Relaxed structures from a DFT study of these cases:
- the reaction O-H* + HfI4 → O-HfI3* + HI on amorphous SiO2 with 4.1 OH per nm²
- HfI4 adsorbed on amorphous SiO2 with 4.1 OH per nm²

They can include metastable forms and reference structures, such as a clean host or a free molecule. Learned potentials proposed many of the starting structures, and made any amorphous part.

A slab (H12HfI4O60Si29), relaxed in r2SCAN+rVV10 with the first 34 atoms held:
106
Lattice="12.0481 0 0 -0.1842 12.0409 0 0 0 30" pbc="T T F"
H 6.495 8.504 6
H 1.397 2.37 6.221
H 5.891 4.253 6.189
H 11.44 11.547 6.236
O 0.269 11.59 6.618
O 0.771 2.226 6.933
O 8.161 3.645 7.092
H 10.634 4.226 7.212
Si 6.606 3.958 7.436
Si 6.571 8.685 7.449
Si 0.771 0.764 7.654
O 7.192 10.182 7.744
H 2.94 4.14 7.884
Si 9.444 3.98 8.027
O 5.941 2.668 8.148
O 7.549 7.546 8.092
O 5.076 8.57 8.086
O 2.237 0.405 8.21
O 6.488 5.182 8.481
O 9.145 0.083 8.704
O 11.695 0.874 8.784
O 9.067 5.368 8.81
O 3.884 10.753 8.875
O 9.703 2.679 8.951
Si 7.654 6.183 8.968
Si 7.948 10.878 9
Si 3.326 0.06 9.346
Si 10.2 1.178 9.301
Si 4.285 9.267 9.312
O 8.806 9.659 9.647
O 2.968 8.441 9.835
O 6.863 11.426 10.101
O 5.329 9.28 10.562
O 2.308 11.819 10.685
Si 3.016 4.3 9.331
O 3.007 5.895 9.469
O 4.472 1.166 9.663
Si 5.363 2.518 9.668
O 4.39 3.755 9.984
O 1.816 3.587 10.153
O 7.316 6.412 10.535
Si 2.841 7.023 10.583
O 6.535 2.632 10.804
O 10.365 1.099 10.9
Si 9.2 9.479 11.214
O 1.403 6.785 11.297
O 11.748 3.286 11.55
O 10.687 9.996 11.492
O 4.128 7.041 11.584
O 9.067 3.196 11.745
Si 1.317 3.319 11.675
O 8.999 7.962 11.711
Si 7.118 11.5 11.705
Si 10.474 2.372 11.905
Si 7.647 7.097 11.947
Si 4.955 8.407 11.918
O 7.992 0.871 12.006
Si 7.64 2.442 11.973
Si 2.013 0.289 12.14
O 8.178 10.362 12.104
O 1.961 1.919 12.215
O 0.334 11.793 12.362
O 6.411 8.008 12.487
O 1.719 4.576 12.642
Si 1.19 6.116 12.773
Si 11.447 10.567 12.798
O 5.891 11.379 12.758
O 3.996 9.282 12.87
O 7.93 6.068 13.168
O 0.256 9.316 13.34
O 2.765 11.63 13.265
O 10.722 1.834 13.398
O 11.73 6.107 13.391
O 7.203 2.761 13.505
O 1.963 7.191 13.723
O 10.391 11.205 13.877
Si 3.368 10.293 13.969
Si 1.174 8.463 14.38
Si 5.945 11.33 14.407
Si 10.357 0.685 14.461
Si 8.242 6.539 14.682
O 9.721 7.148 14.744
H 8.034 10.568 14.681
O 8.78 0.885 14.788
Si 7.463 1.839 14.826
Si 11.231 6.572 14.886
O 2.281 9.518 14.89
O 7.13 10.309 14.902
O 4.565 10.735 14.947
O 6.259 0.783 15.002
I 4.617 5.336 15.211
H 7.138 8.599 15.161
O 7.168 7.622 15.309
O 0.128 7.796 15.425
O 11.295 0.938 15.743
H 7.862 4.41 15.753
O 11.269 5.27 15.831
O 7.934 5.407 15.81
O 7.596 2.886 16.058
H 11.328 0.304 16.461
H 10.99 5.355 16.747
H 7.009 2.898 16.834
Hf 6.355 6.485 17.099
I 4.67 8.428 17.902
I 8.643 7.49 18.387
I 6.091 4.362 18.834

A slab (H12HfI4O60Si29), relaxed in r2SCAN+rVV10 with the first 34 atoms held:
106
Lattice="12.0481 0 0 -0.1842 12.0409 0 0 0 30" pbc="T T F"
H 6.495 8.504 6
H 1.397 2.37 6.221
H 5.891 4.253 6.189
H 11.44 11.547 6.236
O 0.269 11.59 6.618
O 0.771 2.226 6.933
O 8.161 3.645 7.092
H 10.634 4.226 7.212
Si 6.606 3.958 7.436
Si 6.571 8.685 7.449
Si 0.771 0.764 7.654
O 7.192 10.182 7.744
H 2.94 4.14 7.884
Si 9.444 3.98 8.027
O 5.941 2.668 8.148
O 7.549 7.546 8.092
O 5.076 8.57 8.086
O 2.237 0.405 8.21
O 6.488 5.182 8.481
O 9.145 0.083 8.704
O 11.695 0.874 8.784
O 9.067 5.368 8.81
O 3.884 10.753 8.875
O 9.703 2.679 8.951
Si 7.654 6.183 8.968
Si 7.948 10.878 9
Si 3.326 0.06 9.346
Si 10.2 1.178 9.301
Si 4.285 9.267 9.312
O 8.806 9.659 9.647
O 2.968 8.441 9.835
O 6.863 11.426 10.101
O 5.329 9.28 10.562
O 2.308 11.819 10.685
Si 3.016 4.301 9.331
O 3.002 5.895 9.472
O 4.471 1.167 9.662
Si 5.363 2.519 9.667
O 4.391 3.757 9.984
O 1.817 3.582 10.151
O 7.313 6.414 10.534
Si 2.838 7.024 10.586
O 6.534 2.631 10.803
O 10.366 1.101 10.9
Si 9.203 9.478 11.214
O 1.402 6.782 11.305
O 11.75 3.29 11.549
O 10.691 9.99 11.494
O 4.127 7.042 11.586
O 9.065 3.2 11.738
Si 1.32 3.317 11.673
O 8.998 7.961 11.708
Si 7.12 11.499 11.706
Si 10.473 2.377 11.901
Si 7.645 7.1 11.944
Si 4.954 8.409 11.919
O 7.99 0.872 12.011
Si 7.64 2.444 11.972
Si 2.015 0.286 12.141
O 8.182 10.363 12.102
O 1.958 1.916 12.218
O 0.337 11.788 12.363
O 6.41 8.012 12.487
O 1.73 4.57 12.642
Si 1.197 6.11 12.782
Si 11.448 10.564 12.803
O 5.895 11.373 12.76
O 3.995 9.284 12.869
O 7.924 6.07 13.166
O 0.253 9.313 13.349
O 2.769 11.631 13.267
O 10.716 1.844 13.396
O 11.745 6.074 13.419
O 7.205 2.769 13.504
O 1.965 7.193 13.726
O 10.388 11.212 13.868
Si 3.37 10.293 13.972
Si 1.176 8.463 14.388
Si 5.95 11.329 14.409
Si 10.363 0.682 14.458
Si 8.247 6.545 14.676
O 9.728 7.15 14.725
O 8.793 0.911 14.803
Si 7.464 1.847 14.825
H 8.045 10.597 14.759
Si 11.232 6.569 14.899
O 2.287 9.516 14.893
O 7.135 10.314 14.914
O 4.569 10.735 14.947
O 6.266 0.785 14.996
H 7.154 8.606 15.171
I 4.612 5.374 15.264
O 7.186 7.629 15.321
O 0.136 7.787 15.432
H 7.853 4.41 15.739
O 11.313 0.77 15.753
O 7.943 5.406 15.798
O 11.233 5.289 15.884
O 7.586 2.897 16.055
H 11.424 1.605 16.212
H 7.001 2.909 16.833
H 10.885 5.439 16.771
Hf 6.406 6.49 17.125
I 4.797 8.478 17.959
I 8.754 7.411 18.371
I 6.114 4.362 18.851

A slab (H12HfI4O60Si29), relaxed in r2SCAN+rVV10 with the first 34 atoms held:
106
Lattice="12.0481 0 0 -0.1842 12.0409 0 0 0 30" pbc="T T F"
H 6.495 8.504 6
H 1.397 2.37 6.221
H 5.891 4.253 6.189
H 11.44 11.547 6.236
O 0.269 11.59 6.618
O 0.771 2.226 6.933
O 8.161 3.645 7.092
H 10.634 4.226 7.212
Si 6.606 3.958 7.436
Si 6.571 8.685 7.449
Si 0.771 0.764 7.654
O 7.192 10.182 7.744
H 2.94 4.14 7.884
Si 9.444 3.98 8.027
O 5.941 2.668 8.148
O 7.549 7.546 8.092
O 5.076 8.57 8.086
O 2.237 0.405 8.21
O 6.488 5.182 8.481
O 9.145 0.083 8.704
O 11.695 0.874 8.784
O 9.067 5.368 8.81
O 3.884 10.753 8.875
O 9.703 2.679 8.951
Si 7.654 6.183 8.968
Si 7.948 10.878 9
Si 3.326 0.06 9.346
Si 10.2 1.178 9.301
Si 4.285 9.267 9.312
O 8.806 9.659 9.647
O 2.968 8.441 9.835
O 6.863 11.426 10.101
O 5.329 9.28 10.562
O 2.308 11.819 10.685
Si 3.018 4.297 9.327
O 3.022 5.893 9.455
O 4.47 1.163 9.658
Si 5.36 2.513 9.663
O 4.383 3.746 9.989
O 1.804 3.597 10.143
O 7.308 6.434 10.527
Si 2.856 7.02 10.568
O 6.532 2.617 10.791
O 10.338 1.092 10.905
Si 9.198 9.475 11.216
O 1.405 6.789 11.261
O 11.725 3.282 11.525
O 10.676 10.01 11.514
O 4.136 7.029 11.578
Si 1.293 3.314 11.655
O 9.006 7.957 11.715
Si 7.098 11.471 11.714
O 9.037 3.178 11.751
Si 10.451 2.37 11.904
Si 4.962 8.402 11.916
Si 7.607 2.436 11.986
Si 7.657 7.088 11.954
Si 2 0.286 12.137
O 7.926 0.856 12.082
O 8.174 10.35 12.093
O 1.941 1.92 12.204
O 0.324 11.794 12.369
O 6.408 7.986 12.507
O 1.684 4.579 12.627
Si 1.174 6.128 12.728
O 5.859 11.259 12.734
Si 11.395 10.61 12.832
O 3.962 9.249 12.857
O 7.963 5.997 13.104
O 11.711 6.133 13.339
O 2.752 11.622 13.26
O 10.719 1.87 13.404
O 0.177 9.343 13.409
O 7.126 2.812 13.491
O 1.941 7.194 13.698
O 10.345 11.29 13.885
Si 3.354 10.28 13.953
Si 1.147 8.465 14.369
Si 5.951 11.247 14.389
Si 10.305 0.755 14.494
Si 8.312 6.2 14.671
Si 7.349 1.871 14.805
O 9.703 7.029 14.81
O 6.234 0.734 14.879
O 8.78 1.133 14.908
Si 11.237 6.55 14.854
H 7.171 9.439 14.918
O 2.265 9.502 14.88
O 4.546 10.692 14.94
O 7.198 10.402 14.955
I 3.857 3.501 15.197
O 8.587 4.747 15.387
O 7.099 7.015 15.358
O 0.144 7.739 15.43
H 9.496 4.655 15.735
O 11.287 0.995 15.756
O 11.231 5.245 15.836
H 7.606 3.695 15.995
H -0.014 4.757 16.037
O 7.068 2.852 16.113
H 6.877 6.803 16.275
H 11.292 0.375 16.486
Hf 5.276 3.076 17.487
I 5.889 0.609 18.398
I 6.711 5.191 18.493
I 3.141 3.466 19.122

A slab (H12HfI4O60Si29), relaxed in r2SCAN+rVV10 with the first 34 atoms held:
106
Lattice="12.0481 0 0 -0.1842 12.0409 0 0 0 30" pbc="T T F"
H 6.495 8.504 6
H 1.397 2.37 6.221
H 5.891 4.253 6.189
H 11.44 11.547 6.236
O 0.269 11.59 6.618
O 0.771 2.226 6.933
O 8.161 3.645 7.092
H 10.634 4.226 7.212
Si 6.606 3.958 7.436
Si 6.571 8.685 7.449
Si 0.771 0.764 7.654
O 7.192 10.182 7.744
H 2.94 4.14 7.884
Si 9.444 3.98 8.027
O 5.941 2.668 8.148
O 7.549 7.546 8.092
O 5.076 8.57 8.086
O 2.237 0.405 8.21
O 6.488 5.182 8.481
O 9.145 0.083 8.704
O 11.695 0.874 8.784
O 9.067 5.368 8.81
O 3.884 10.753 8.875
O 9.703 2.679 8.951
Si 7.654 6.183 8.968
Si 7.948 10.878 9
Si 3.326 0.06 9.346
Si 10.2 1.178 9.301
Si 4.285 9.267 9.312
O 8.806 9.659 9.647
O 2.968 8.441 9.835
O 6.863 11.426 10.101
O 5.329 9.28 10.562
O 2.308 11.819 10.685
Si 3.01 4.296 9.331
O 3.007 5.892 9.461
O 4.473 1.164 9.662
Si 5.363 2.518 9.669
O 4.381 3.748 9.988
O 1.804 3.594 10.16
O 7.312 6.426 10.53
Si 2.852 7.021 10.574
O 6.525 2.634 10.814
O 10.336 1.081 10.903
Si 9.202 9.472 11.214
O 1.411 6.79 11.286
O 10.693 9.982 11.492
O 11.733 3.252 11.56
O 4.138 7.028 11.575
Si 1.3 3.306 11.677
O 8.994 7.961 11.719
Si 7.104 11.482 11.704
O 9.05 3.173 11.76
Si 10.453 2.343 11.922
Si 4.957 8.404 11.913
Si 7.614 2.447 12.002
Si 7.646 7.086 11.96
Si 2.012 0.281 12.143
O 7.925 0.866 12.072
O 8.197 10.375 12.1
O 1.96 1.914 12.221
O 0.332 11.788 12.364
O 6.405 8.002 12.496
O 1.683 4.571 12.65
O 5.859 11.273 12.713
Si 1.174 6.122 12.751
Si 11.435 10.569 12.802
O 3.957 9.251 12.853
O 7.919 6.025 13.143
O 11.704 6.156 13.34
O 0.247 9.314 13.348
O 2.762 11.618 13.268
O 10.696 1.807 13.414
O 7.178 2.804 13.531
O 1.959 7.165 13.731
O 10.37 11.21 13.866
Si 3.363 10.273 13.962
Si 1.172 8.456 14.371
Si 5.948 11.259 14.364
Si 10.322 0.666 14.498
H 8.026 10.426 14.564
Si 8.235 6.404 14.7
O 9.685 7.145 14.733
Si 7.399 1.822 14.82
Si 11.195 6.612 14.835
O 6.214 0.748 14.857
O 8.762 0.946 14.858
O 2.283 9.495 14.892
O 7.129 10.268 14.878
O 4.57 10.678 14.939
H 7.017 8.247 15.193
O 7.104 7.303 15.387
O 0.133 7.774 15.42
O 8.385 5.002 15.539
O 11.25 0.744 15.804
O 11.136 5.331 15.834
H 7.601 3.735 15.904
H 9.256 4.887 15.963
O 7.308 2.792 16.143
H 11.874 5.08 16.393
H 10.987 1.34 16.519
I 5.336 4.675 17.984
I 6.332 0.138 18.231
I 9.88 3.045 18.283
Hf 7.13 2.691 18.428
I 7.102 2.89 21.115

A slab (H12HfI4O60Si29), relaxed in r2SCAN+rVV10 with the first 34 atoms held:
106
Lattice="12.0481 0 0 -0.1842 12.0409 0 0 0 30" pbc="T T F"
H 6.495 8.504 6
H 1.397 2.37 6.221
H 5.891 4.253 6.189
H 11.44 11.547 6.236
O 0.269 11.59 6.618
O 0.771 2.226 6.933
O 8.161 3.645 7.092
H 10.634 4.226 7.212
Si 6.606 3.958 7.436
Si 6.571 8.685 7.449
Si 0.771 0.764 7.654
O 7.192 10.182 7.744
H 2.94 4.14 7.884
Si 9.444 3.98 8.027
O 5.941 2.668 8.148
O 7.549 7.546 8.092
O 5.076 8.57 8.086
O 2.237 0.405 8.21
O 6.488 5.182 8.481
O 9.145 0.083 8.704
O 11.695 0.874 8.784
O 9.067 5.368 8.81
O 3.884 10.753 8.875
O 9.703 2.679 8.951
Si 7.654 6.183 8.968
Si 7.948 10.878 9
Si 3.326 0.06 9.346
Si 10.2 1.178 9.301
Si 4.285 9.267 9.312
O 8.806 9.659 9.647
O 2.968 8.441 9.835
O 6.863 11.426 10.101
O 5.329 9.28 10.562
O 2.308 11.819 10.685
Si 3.019 4.301 9.329
O 3.019 5.896 9.46
O 4.472 1.165 9.662
Si 5.364 2.517 9.668
O 4.39 3.752 9.986
O 1.815 3.596 10.153
O 7.322 6.412 10.537
Si 2.845 7.021 10.575
O 6.532 2.628 10.808
O 10.36 1.097 10.9
Si 9.195 9.476 11.215
O 1.4 6.782 11.274
O 11.739 3.285 11.536
O 10.681 9.999 11.493
O 4.127 7.039 11.582
O 9.059 3.195 11.746
Si 1.307 3.321 11.669
O 8.998 7.962 11.72
Si 7.114 11.499 11.706
Si 10.468 2.372 11.902
Si 4.954 8.404 11.916
O 7.988 0.869 12.013
Si 7.634 2.44 11.981
Si 7.649 7.091 11.954
Si 2.01 0.29 12.139
O 8.172 10.359 12.105
O 1.949 1.921 12.212
O 0.334 11.786 12.364
O 6.408 8.002 12.487
O 1.692 4.579 12.643
Si 1.174 6.127 12.751
Si 11.438 10.568 12.802
O 5.885 11.376 12.755
O 3.992 9.283 12.862
O 7.934 6.059 13.174
O 2.765 11.636 13.263
O 10.724 1.841 13.396
O 11.712 6.143 13.361
O 0.225 9.309 13.356
O 7.201 2.76 13.513
O 1.957 7.195 13.702
O 10.383 11.214 13.877
Si 3.362 10.292 13.962
Si 1.165 8.456 14.375
Si 5.94 11.322 14.404
Si 10.354 0.694 14.461
Si 8.215 6.504 14.704
H 8.025 10.546 14.661
O 8.781 0.893 14.796
Si 7.456 1.837 14.835
O 9.709 7.069 14.803
Si 11.235 6.545 14.888
O 2.266 9.521 14.875
O 7.122 10.297 14.896
O 4.558 10.73 14.944
O 6.257 0.774 15
I 4.589 5.211 15.079
H 7.11 8.572 15.15
O 7.124 7.595 15.29
O 0.141 7.762 15.429
O 11.304 0.951 15.736
H 7.839 4.387 15.802
O 7.854 5.389 15.83
O 11.221 5.263 15.859
O 7.584 2.866 16.08
H -0.022 4.914 16.246
H 11.296 0.347 16.481
H 6.969 2.888 16.837
Hf 6.216 6.453 17.042
I 4.341 8.272 17.728
I 8.3 7.618 18.462
I 5.954 4.321 18.771

A slab (H12HfI4O60Si29), relaxed in r2SCAN+rVV10 with the first 34 atoms held:
106
Lattice="12.0481 0 0 -0.1842 12.0409 0 0 0 30" pbc="T T F"
H 6.495 8.504 6
H 1.397 2.37 6.221
H 5.891 4.253 6.189
H 11.44 11.547 6.236
O 0.269 11.59 6.618
O 0.771 2.226 6.933
O 8.161 3.645 7.092
H 10.634 4.226 7.212
Si 6.606 3.958 7.436
Si 6.571 8.685 7.449
Si 0.771 0.764 7.654
O 7.192 10.182 7.744
H 2.94 4.14 7.884
Si 9.444 3.98 8.027
O 5.941 2.668 8.148
O 7.549 7.546 8.092
O 5.076 8.57 8.086
O 2.237 0.405 8.21
O 6.488 5.182 8.481
O 9.145 0.083 8.704
O 11.695 0.874 8.784
O 9.067 5.368 8.81
O 3.884 10.753 8.875
O 9.703 2.679 8.951
Si 7.654 6.183 8.968
Si 7.948 10.878 9
Si 3.326 0.06 9.346
Si 10.2 1.178 9.301
Si 4.285 9.267 9.312
O 8.806 9.659 9.647
O 2.968 8.441 9.835
O 6.863 11.426 10.101
O 5.329 9.28 10.562
O 2.308 11.819 10.685
Si 3.016 4.301 9.331
O 3.003 5.896 9.471
O 4.471 1.167 9.662
Si 5.362 2.519 9.667
O 4.391 3.757 9.984
O 1.817 3.583 10.152
O 7.315 6.412 10.535
Si 2.839 7.024 10.586
O 6.533 2.631 10.803
O 10.366 1.101 10.9
Si 9.203 9.479 11.214
O 1.402 6.781 11.303
O 10.691 9.992 11.496
O 11.751 3.288 11.55
O 4.128 7.041 11.584
O 9.065 3.201 11.735
Si 1.321 3.316 11.674
O 9.001 7.961 11.707
Si 7.12 11.499 11.706
Si 10.472 2.378 11.899
Si 7.648 7.1 11.944
Si 4.955 8.408 11.918
O 7.991 0.873 12.01
Si 7.641 2.445 11.971
Si 2.015 0.285 12.141
O 8.182 10.363 12.102
O 1.96 1.916 12.218
O 0.336 11.79 12.363
O 6.413 8.012 12.485
O 1.728 4.57 12.643
Si 1.196 6.11 12.78
Si 11.448 10.565 12.804
O 5.895 11.375 12.761
O 3.999 9.279 12.874
O 7.928 6.073 13.168
O 2.768 11.627 13.265
O 10.71 1.847 13.397
O 11.743 6.076 13.417
O 0.253 9.314 13.351
O 7.208 2.77 13.503
O 1.964 7.193 13.724
O 10.39 11.213 13.871
Si 3.371 10.291 13.972
Si 1.177 8.462 14.389
Si 5.949 11.333 14.41
Si 10.362 0.683 14.458
Si 8.246 6.548 14.679
O 9.728 7.149 14.733
O 8.79 0.906 14.804
Si 7.465 1.848 14.825
H 8.042 10.62 14.789
Si 11.233 6.568 14.898
O 2.288 9.514 14.894
O 7.134 10.321 14.92
O 4.568 10.738 14.948
O 6.263 0.79 14.996
I 4.611 5.382 15.224
H 7.157 8.613 15.169
O 7.186 7.636 15.319
O 0.137 7.785 15.433
H 7.85 4.415 15.741
O 11.311 0.778 15.754
O 7.934 5.411 15.801
O 11.236 5.286 15.881
O 7.59 2.898 16.055
H 11.427 1.618 16.202
H 7.003 2.911 16.832
H 10.895 5.434 16.771
Hf 6.38 6.495 17.111
I 4.752 8.474 17.934
I 8.708 7.415 18.39
I 6.065 4.361 18.826

A slab (H12O60Si29), relaxed in r2SCAN+rVV10 with the first 34 atoms held:
101
Lattice="12.0481 0 0 -0.1842 12.0409 0 0 0 30" pbc="T T F"
H 6.495 8.504 6
H 1.397 2.37 6.221
H 5.891 4.253 6.189
H 11.44 11.547 6.236
O 0.269 11.59 6.618
O 0.771 2.226 6.933
O 8.161 3.645 7.092
H 10.634 4.226 7.212
Si 6.606 3.958 7.436
Si 6.571 8.685 7.449
Si 0.771 0.764 7.654
O 7.192 10.182 7.744
H 2.94 4.14 7.884
Si 9.444 3.98 8.027
O 5.941 2.668 8.148
O 7.549 7.546 8.092
O 5.076 8.57 8.086
O 2.237 0.405 8.21
O 6.488 5.182 8.481
O 9.145 0.083 8.704
O 11.695 0.874 8.784
O 9.067 5.368 8.81
O 3.884 10.753 8.875
O 9.703 2.679 8.951
Si 7.654 6.183 8.968
Si 7.948 10.878 9
Si 3.326 0.06 9.346
Si 10.2 1.178 9.301
Si 4.285 9.267 9.312
O 8.806 9.659 9.647
O 2.968 8.441 9.835
O 6.863 11.426 10.101
O 5.329 9.28 10.562
O 2.308 11.819 10.685
Si 3.015 4.297 9.329
O 3.012 5.893 9.456
O 4.472 1.164 9.661
Si 5.362 2.516 9.667
O 4.387 3.75 9.987
O 1.812 3.587 10.153
O 7.315 6.422 10.532
Si 2.849 7.019 10.572
O 6.523 2.617 10.815
O 10.337 1.091 10.903
Si 9.201 9.467 11.214
O 1.408 6.781 11.276
O 11.731 3.27 11.536
O 10.684 9.994 11.502
O 4.138 7.025 11.572
Si 1.3 3.311 11.669
O 8.997 7.957 11.711
Si 7.106 11.483 11.702
O 9.038 3.18 11.76
Si 10.452 2.367 11.905
Si 4.961 8.397 11.91
Si 7.611 2.438 12.003
Si 7.654 7.077 11.964
Si 2.007 0.279 12.142
O 7.943 0.859 12.074
O 8.185 10.363 12.103
O 1.948 1.913 12.219
O 0.327 11.788 12.373
O 6.408 7.996 12.493
O 1.69 4.571 12.64
Si 1.171 6.122 12.748
O 5.859 11.294 12.714
O 3.968 9.252 12.85
Si 11.427 10.571 12.816
O 7.935 6.025 13.148
O 11.71 6.155 13.339
O 2.761 11.615 13.268
O 10.705 1.839 13.4
O 0.232 9.322 13.37
O 7.153 2.775 13.53
O 1.966 7.176 13.709
O 10.353 11.227 13.873
Si 3.358 10.264 13.957
Si 1.163 8.443 14.376
H 8.002 10.314 14.426
Si 5.955 11.231 14.359
Si 10.34 0.695 14.476
Si 8.264 6.399 14.715
O 9.701 7.166 14.727
Si 7.398 1.822 14.83
O 7.138 10.228 14.847
O 6.262 0.691 14.926
O 8.799 1.004 14.891
Si 11.198 6.573 14.855
O 2.279 9.489 14.888
O 4.569 10.67 14.936
H 7.014 8.233 15.172
O 7.113 7.296 15.389
O 0.144 7.747 15.423
O 8.522 5.056 15.573
O 11.326 0.777 15.751
H 7.854 4.387 15.8
O 11.25 5.295 15.841
H 10.36 4.937 15.998
H 11.514 1.637 16.131
O 7.225 2.829 16.099
H 7.109 2.449 16.971

A slab (H12O60Si29), relaxed in r2SCAN+rVV10 with the first 34 atoms held:
101
Lattice="12.0481 0 0 -0.1842 12.0409 0 0 0 30" pbc="T T F"
H 6.495 8.504 6
H 1.397 2.37 6.221
H 5.891 4.253 6.189
H 11.44 11.547 6.236
O 0.269 11.59 6.618
O 0.771 2.226 6.933
O 8.161 3.645 7.092
H 10.634 4.226 7.212
Si 6.606 3.958 7.436
Si 6.571 8.685 7.449
Si 0.771 0.764 7.654
O 7.192 10.182 7.744
H 2.94 4.14 7.884
Si 9.444 3.98 8.027
O 5.941 2.668 8.148
O 7.549 7.546 8.092
O 5.076 8.57 8.086
O 2.237 0.405 8.21
O 6.488 5.182 8.481
O 9.145 0.083 8.704
O 11.695 0.874 8.784
O 9.067 5.368 8.81
O 3.884 10.753 8.875
O 9.703 2.679 8.951
Si 7.654 6.183 8.968
Si 7.948 10.878 9
Si 3.326 0.06 9.346
Si 10.2 1.178 9.301
Si 4.285 9.267 9.312
O 8.806 9.659 9.647
O 2.968 8.441 9.835
O 6.863 11.426 10.101
O 5.329 9.28 10.562
O 2.308 11.819 10.685
Si 3.011 4.296 9.331
O 3.019 5.892 9.464
O 4.471 1.162 9.657
Si 5.361 2.513 9.664
O 4.378 3.742 9.99
O 1.797 3.606 10.157
O 7.306 6.464 10.516
Si 2.858 7.022 10.573
O 6.534 2.616 10.786
O 10.345 1.095 10.902
Si 9.184 9.48 11.22
O 1.413 6.8 11.279
O 10.663 10.018 11.498
O 11.723 3.277 11.559
O 4.136 7.034 11.585
Si 1.291 3.317 11.672
O 9.002 7.968 11.744
Si 7.089 11.5 11.708
O 9.035 3.172 11.758
Si 10.445 2.36 11.923
Si 4.975 8.4 11.921
Si 7.599 2.441 11.997
Si 7.667 7.072 11.958
Si 2.003 0.291 12.136
O 7.952 0.866 12.06
O 8.149 10.354 12.105
O 1.957 1.925 12.212
O 0.317 11.816 12.356
O 6.406 7.942 12.529
O 1.685 4.583 12.646
Si 1.169 6.129 12.738
O 5.841 11.337 12.72
Si 11.405 10.615 12.803
O 3.993 9.253 12.876
O 7.986 5.91 13.02
O 11.691 6.167 13.312
O 0.225 9.361 13.346
O 2.746 11.615 13.258
O 10.729 1.811 13.404
O 7.068 2.811 13.48
O 1.925 7.183 13.736
O 10.335 11.249 13.865
Si 3.374 10.289 13.962
Si 1.143 8.491 14.356
H 7.944 10.318 14.357
Si 5.945 11.33 14.379
Si 10.259 0.709 14.487
Si 8.583 5.647 14.494
O 9.308 4.201 14.564
O 8.729 1.068 14.846
O 6.201 0.798 14.916
Si 7.344 1.94 14.854
Si 11.277 6.538 14.856
O 9.683 6.798 14.869
O 2.28 9.502 14.881
O 7.138 10.363 14.88
O 4.558 10.732 14.945
H 10.083 4.134 15.138
O 0.078 7.822 15.401
H 6.681 6.281 15.539
O 7.377 5.623 15.591
O 11.182 0.77 15.816
O 11.609 5.235 15.79
H 7.193 3.816 16.067
O 7.209 2.853 16.164
H 10.884 1.317 16.543
H 0.097 5.36 16.575

A slab (H11HfI3O60Si29), relaxed in r2SCAN+rVV10 with the first 34 atoms held:
104
Lattice="12.0481 0 0 -0.1842 12.0409 0 0 0 30" pbc="T T F"
H 6.495 8.504 6
H 1.397 2.37 6.221
H 5.891 4.253 6.189
H 11.44 11.547 6.236
O 0.269 11.59 6.618
O 0.771 2.226 6.933
O 8.161 3.645 7.092
H 10.634 4.226 7.212
Si 6.606 3.958 7.436
Si 6.571 8.685 7.449
Si 0.771 0.764 7.654
O 7.192 10.182 7.744
H 2.94 4.14 7.884
Si 9.444 3.98 8.027
O 5.941 2.668 8.148
O 7.549 7.546 8.092
O 5.076 8.57 8.086
O 2.237 0.405 8.21
O 6.488 5.182 8.481
O 9.145 0.083 8.704
O 11.695 0.874 8.784
O 9.067 5.368 8.81
O 3.884 10.753 8.875
O 9.703 2.679 8.951
Si 7.654 6.183 8.968
Si 7.948 10.878 9
Si 3.326 0.06 9.346
Si 10.2 1.178 9.301
Si 4.285 9.267 9.312
O 8.806 9.659 9.647
O 2.968 8.441 9.835
O 6.863 11.426 10.101
O 5.329 9.28 10.562
O 2.308 11.819 10.685
Si 3.022 4.3 9.329
O 3.048 5.896 9.454
O 4.471 1.16 9.655
Si 5.361 2.509 9.659
O 4.384 3.739 9.993
O 1.804 3.618 10.152
O 7.315 6.449 10.524
Si 2.858 7.02 10.565
O 6.547 2.602 10.765
O 10.353 1.098 10.902
O 1.398 6.782 11.238
Si 9.176 9.477 11.224
O 11.729 3.291 11.541
O 10.649 10.028 11.512
O 4.122 7.042 11.593
O 9.043 3.18 11.735
Si 1.297 3.328 11.666
Si 7.089 11.505 11.707
O 8.997 7.964 11.752
Si 10.455 2.373 11.91
Si 4.969 8.403 11.926
Si 7.613 2.44 11.969
Si 7.66 7.068 11.967
Si 2.001 0.297 12.134
O 7.971 0.865 12.06
O 8.132 10.345 12.108
O 1.954 1.933 12.205
O 0.313 11.824 12.357
O 6.404 7.944 12.525
O 1.684 4.596 12.639
Si 1.164 6.145 12.713
O 5.838 11.37 12.718
Si 11.385 10.64 12.815
O 4.008 9.274 12.881
O 7.975 5.919 13.054
O 11.702 6.161 13.326
O 2.746 11.627 13.256
O 10.734 1.845 13.399
O 7.069 2.823 13.442
O 0.182 9.389 13.392
O 1.916 7.235 13.67
O 10.307 11.295 13.857
Si 3.379 10.305 13.965
H 7.913 10.309 14.28
Si 1.141 8.51 14.355
Si 5.943 11.363 14.377
Si 10.268 0.754 14.493
O 9.289 4.183 14.537
Si 8.615 5.646 14.5
Si 7.349 1.975 14.82
O 6.209 0.837 14.91
O 8.751 1.154 14.887
Si 11.314 6.514 14.886
O 9.715 6.775 14.905
O 2.282 9.517 14.875
O 7.161 10.424 14.87
O 4.559 10.769 14.946
H 10.051 4.093 15.127
I 4.078 5.333 15.446
O 0.12 7.795 15.411
O 7.429 5.757 15.664
O 11.214 0.812 15.801
O 11.566 5.217 15.842
O 7.172 2.994 16.055
H 7.411 6.612 16.119
H 0.401 5.043 16.179
H 10.906 1.27 16.583
Hf 6.093 4.293 16.953
I 4.646 2.589 18.472
I 7.179 5.826 18.946
